Relaxed structures: Fm-3m ScAs(100) on Cmcm NiB(111)

4 cells of ScAs(100) on 4 of NiB(111), with [011] along [1-10]; the film is strained by +4.2% and +1.1% in the plane and −0.9% along its normal. The learned potential PET-MAD placed the film on the substrate, for up to three pairs of terminations. DFT then relaxed up to 6 Å on each side of the interface, with the rest of the substrate held and the rest of the film rigid, and the same atoms of each slab alone.

The interface (20 As, 48 B, 48 Ni and 20 Sc atoms), relaxed in r2SCAN+rVV10:
136
Lattice="3.9307 0 0 0.3718 16.0274 0 0 0 38.4" pbc="T T F"
B 0.738 1.621 7.507
B 1.814 5.628 7.507
B 2.889 9.634 7.507
B 3.965 13.641 7.507
Ni 0.81 3.685 7.686
Ni 1.885 7.692 7.686
Ni 2.961 11.699 7.686
Ni 4.037 15.705 7.686
B 1.713 0.248 7.954
Ni 2.764 2.09 7.993
B 2.788 4.255 7.954
Ni 3.84 6.097 7.993
B 3.864 8.262 7.954
Ni 0.985 10.104 7.993
B 1.009 12.269 7.954
Ni 2.061 14.111 7.993
B 1.872 3.424 9.389
B 2.948 7.431 9.389
B 4.023 11.438 9.389
B 1.168 15.444 9.389
Ni 0.803 1.531 9.627
Ni 1.878 5.538 9.627
Ni 2.954 9.545 9.627
Ni 4.03 13.552 9.627
Ni 3.829 3.932 10.026
Ni 0.974 7.939 10.026
Ni 2.05 11.946 10.026
Ni 3.125 15.953 10.026
B 2.792 2.07 10.136
B 3.868 6.077 10.136
B 1.013 10.083 10.136
B 2.088 14.09 10.136
B 1.859 1.225 11.425
B 2.934 5.232 11.425
B 4.01 9.238 11.425
B 1.155 13.245 11.425
Ni 1.869 3.361 11.56
Ni 2.945 7.368 11.56
Ni 4.02 11.375 11.56
Ni 1.165 15.382 11.56
Ni 3.852 1.735 11.985
Ni 0.997 5.742 11.985
Ni 2.072 9.749 11.985
Ni 3.148 13.755 11.985
B 3.856 3.882 12.141
B 1.001 7.888 12.141
B 2.076 11.895 12.141
B 3.152 15.902 12.141
B 2.93 3.038 13.411
B 4.006 7.044 13.411
B 1.151 11.051 13.411
B 2.226 15.058 13.411
Ni 1.859 1.177 13.568
Ni 2.934 5.184 13.568
Ni 4.01 9.191 13.568
Ni 1.155 13.198 13.568
Ni 0.979 3.553 13.98
Ni 2.072 7.566 13.973
Ni 3.153 11.569 13.988
Ni 4.214 15.57 13.987
B 3.853 1.685 14.126
B 1.004 5.692 14.131
B 2.095 9.714 14.133
B 3.157 13.715 14.139
B 2.889 0.833 15.394
B 3.958 4.861 15.407
B 1.193 8.864 15.412
B 2.241 12.859 15.422
Ni 2.885 2.965 15.515
Ni 4.026 6.99 15.505
Ni 1.203 11.002 15.553
Ni 2.224 14.996 15.559
Ni 0.934 1.343 15.953
Ni 2.032 5.336 15.971
Ni 3.214 9.385 15.978
Ni 4.233 13.385 15.975
B 0.89 3.503 16.13
B 2.083 7.505 16.13
B 3.181 11.523 16.175
B 4.175 15.53 16.168
Ni 2.887 0.898 17.514
B 3.923 2.696 17.489
B 1.238 6.714 17.472
B 2.364 10.703 17.538
B 3.301 14.725 17.535
Ni 3.966 4.864 17.613
Ni 1.304 8.865 17.588
Ni 2.285 12.894 17.551
Ni 1.977 3.286 17.837
Ni 3.272 7.319 17.826
Ni 0.415 11.312 17.911
Ni 1.354 15.33 17.91
B 2.064 5.37 18.118
B 3.339 9.365 18.087
B 0.364 13.425 18.145
B 0.973 1.421 18.19
As 0.498 8.483 19.902
As 1.016 4.435 19.971
As 0.81 12.48 20.021
As 0.823 0.429 20.086
Sc 2.954 2.416 20.096
Sc 2.549 10.497 20.086
Sc 3.037 14.525 20.057
Sc 2.846 6.348 20.25
Sc 0.732 0.465 22.821
As 2.767 2.463 22.775
Sc 0.847 4.449 22.797
As 2.789 6.481 22.826
Sc 0.791 8.509 22.78
As 2.795 10.489 22.764
Sc 0.911 12.51 22.801
As 2.978 14.492 22.767
As 0.682 0.467 25.486
Sc 2.693 2.471 25.486
As 0.775 4.474 25.486
Sc 2.786 6.478 25.486
As 0.868 8.481 25.486
Sc 2.879 10.484 25.486
As 0.961 12.488 25.486
Sc 2.972 14.491 25.486
Sc 0.684 0.471 28.204
As 2.691 2.471 28.177
Sc 0.777 4.478 28.204
As 2.784 6.478 28.177
Sc 0.87 8.484 28.204
As 2.877 10.485 28.177
Sc 0.963 12.491 28.204
As 2.97 14.492 28.177
Sc 2.691 2.476 30.791
Sc 2.784 6.483 30.791
Sc 2.877 10.49 30.791
Sc 2.97 14.497 30.791
As 0.684 0.47 30.964
As 0.776 4.476 30.964
As 0.869 8.483 30.964
As 0.962 12.49 30.964

The strained slab of Fm-3m ScAs(100) alone (20 As and 20 Sc atoms), relaxed in r2SCAN+rVV10:
40
Lattice="3.9307 0 0 0.3718 16.0274 0 0 0 24" pbc="T T F"
As 0.649 0.509 6.522
As 0.742 4.516 6.522
As 0.836 8.524 6.522
As 0.93 12.53 6.521
Sc 2.656 2.516 6.695
Sc 2.748 6.522 6.695
Sc 2.841 10.531 6.695
Sc 2.937 14.538 6.695
Sc 0.645 0.508 9.278
As 2.657 2.513 9.309
Sc 0.739 4.515 9.279
As 2.752 6.519 9.309
Sc 0.834 8.522 9.278
As 2.845 10.526 9.309
Sc 0.927 12.529 9.278
As 2.937 14.533 9.309
As 0.649 0.508 12
Sc 2.661 2.512 12
As 0.742 4.515 12
Sc 2.753 6.519 12
As 0.835 8.522 12
Sc 2.846 10.525 12
As 0.928 12.529 12
Sc 2.939 14.532 12
Sc 0.651 0.512 14.718
As 2.658 2.512 14.691
Sc 0.744 4.519 14.718
As 2.751 6.519 14.691
Sc 0.837 8.525 14.718
As 2.844 10.526 14.691
Sc 0.93 12.532 14.718
As 2.937 14.533 14.691
Sc 2.658 2.518 17.306
Sc 2.751 6.524 17.306
Sc 2.844 10.531 17.306
Sc 2.937 14.538 17.306
As 0.651 0.511 17.479
As 0.743 4.517 17.479
As 0.836 8.524 17.479
As 0.929 12.531 17.479
